Relaxed crystal structures

NdAuSb (P63/mmc), relaxed in PBE:
{"group": "P6_3/mmc", "cell": {"a": 4.66, "c": 16.705}, "sites": [["Nd", "2a", 0, 0, 0], ["Nd", "2b", 0, 0, 0.25], ["Au", "4f", "1/3", "2/3", 0.1607], ["Sb", "4f", "1/3", "2/3", 0.61]]}

Ni2ZrSb (P63/mmc), relaxed in PBE:
{"group": "P6_3/mmc", "cell": {"a": 4.235, "c": 8.317}, "sites": [["Zr", "2c", "1/3", "2/3", 0.25], ["Ni", "4f", "1/3", "2/3", 0.5964], ["Sb", "2a", 0, 0, 0]]}

MgTiNi2Sb2 (R3m), relaxed in PBE:
{"group": "R3m", "cell": {"a": 4.242, "c": 20.905}, "sites": [["Mg", "3a", 0, 0, 0], ["Ti", "3a", 0, 0, 0.502], ["Ni", "3a", 0, 0, 0.1291], ["Ni", "3a", 0, 0, 0.6204], ["Sb", "3a", 0, 0, 0.2504], ["Sb", "3a", 0, 0, 0.7501]]}

Mg2VNi3Sb3 (P3m1), relaxed in PBE:
{"group": "P3m1", "cell": {"a": 4.237, "c": 10.489}, "sites": [["V", "1a", 0, 0, 0], ["Ni", "1a", 0, 0, 0.2322], ["Sb", "1a", 0, 0, 0.4954], ["Mg", "1c", "2/3", "1/3", 0.3345], ["Ni", "1c", "2/3", "1/3", 0.5838], ["Sb", "1c", "2/3", "1/3", 0.8349], ["Mg", "1b", "1/3", "2/3", 0.6625], ["Ni", "1b", "1/3", "2/3", 0.9225], ["Sb", "1b", "1/3", "2/3", 0.1612]]}

Mg2NbNi3Sb3 (P3m1), relaxed in PBE:
{"group": "P3m1", "cell": {"a": 4.258, "c": 10.635}, "sites": [["Nb", "1a", 0, 0, 0], ["Ni", "1a", 0, 0, 0.2365], ["Sb", "1a", 0, 0, 0.496], ["Mg", "1c", "2/3", "1/3", 0.3396], ["Ni", "1c", "2/3", "1/3", 0.584], ["Sb", "1c", "2/3", "1/3", 0.8271], ["Mg", "1b", "1/3", "2/3", 0.6558], ["Ni", "1b", "1/3", "2/3", 0.9238], ["Sb", "1b", "1/3", "2/3", 0.1672]]}

HfNi2ZnSb2 (R3m), relaxed in PBE:
{"group": "R3m", "cell": {"a": 4.256, "c": 21.311}, "sites": [["Zn", "3a", 0, 0, 0], ["Hf", "3a", 0, 0, 0.5025], ["Ni", "3a", 0, 0, 0.1279], ["Ni", "3a", 0, 0, 0.626], ["Sb", "3a", 0, 0, 0.2537], ["Sb", "3a", 0, 0, 0.7487]]}

MgNb2Co3Sb3 (P3m1), relaxed in PBE:
{"group": "P3m1", "cell": {"a": 4.23, "c": 10.398}, "sites": [["Mg", "1a", 0, 0, 0], ["Co", "1a", 0, 0, 0.268], ["Sb", "1a", 0, 0, 0.5085], ["Nb", "1c", "2/3", "1/3", 0.3377], ["Co", "1c", "2/3", "1/3", 0.5868], ["Sb", "1c", "2/3", "1/3", 0.8411], ["Nb", "1b", "1/3", "2/3", 0.6754], ["Co", "1b", "1/3", "2/3", 0.9035], ["Sb", "1b", "1/3", "2/3", 0.1627]]}

MgTa2Co3Sb3 (P3m1), relaxed in PBE:
{"group": "P3m1", "cell": {"a": 4.225, "c": 10.406}, "sites": [["Mg", "1a", 0, 0, 0], ["Co", "1a", 0, 0, 0.2691], ["Sb", "1a", 0, 0, 0.5086], ["Ta", "1c", "2/3", "1/3", 0.3377], ["Co", "1c", "2/3", "1/3", 0.587], ["Sb", "1c", "2/3", "1/3", 0.8416], ["Ta", "1b", "1/3", "2/3", 0.6755], ["Co", "1b", "1/3", "2/3", 0.9041], ["Sb", "1b", "1/3", "2/3", 0.1632]]}

Sc2MoCo3Sb3 (P3m1), relaxed in PBE:
{"group": "P3m1", "cell": {"a": 4.253, "c": 10.417}, "sites": [["Mo", "1a", 0, 0, 0], ["Co", "1a", 0, 0, 0.2241], ["Sb", "1a", 0, 0, 0.4961], ["Sc", "1c", "2/3", "1/3", 0.334], ["Co", "1c", "2/3", "1/3", 0.5826], ["Sb", "1c", "2/3", "1/3", 0.8302], ["Sc", "1b", "1/3", "2/3", 0.6587], ["Co", "1b", "1/3", "2/3", 0.9286], ["Sb", "1b", "1/3", "2/3", 0.1672]]}
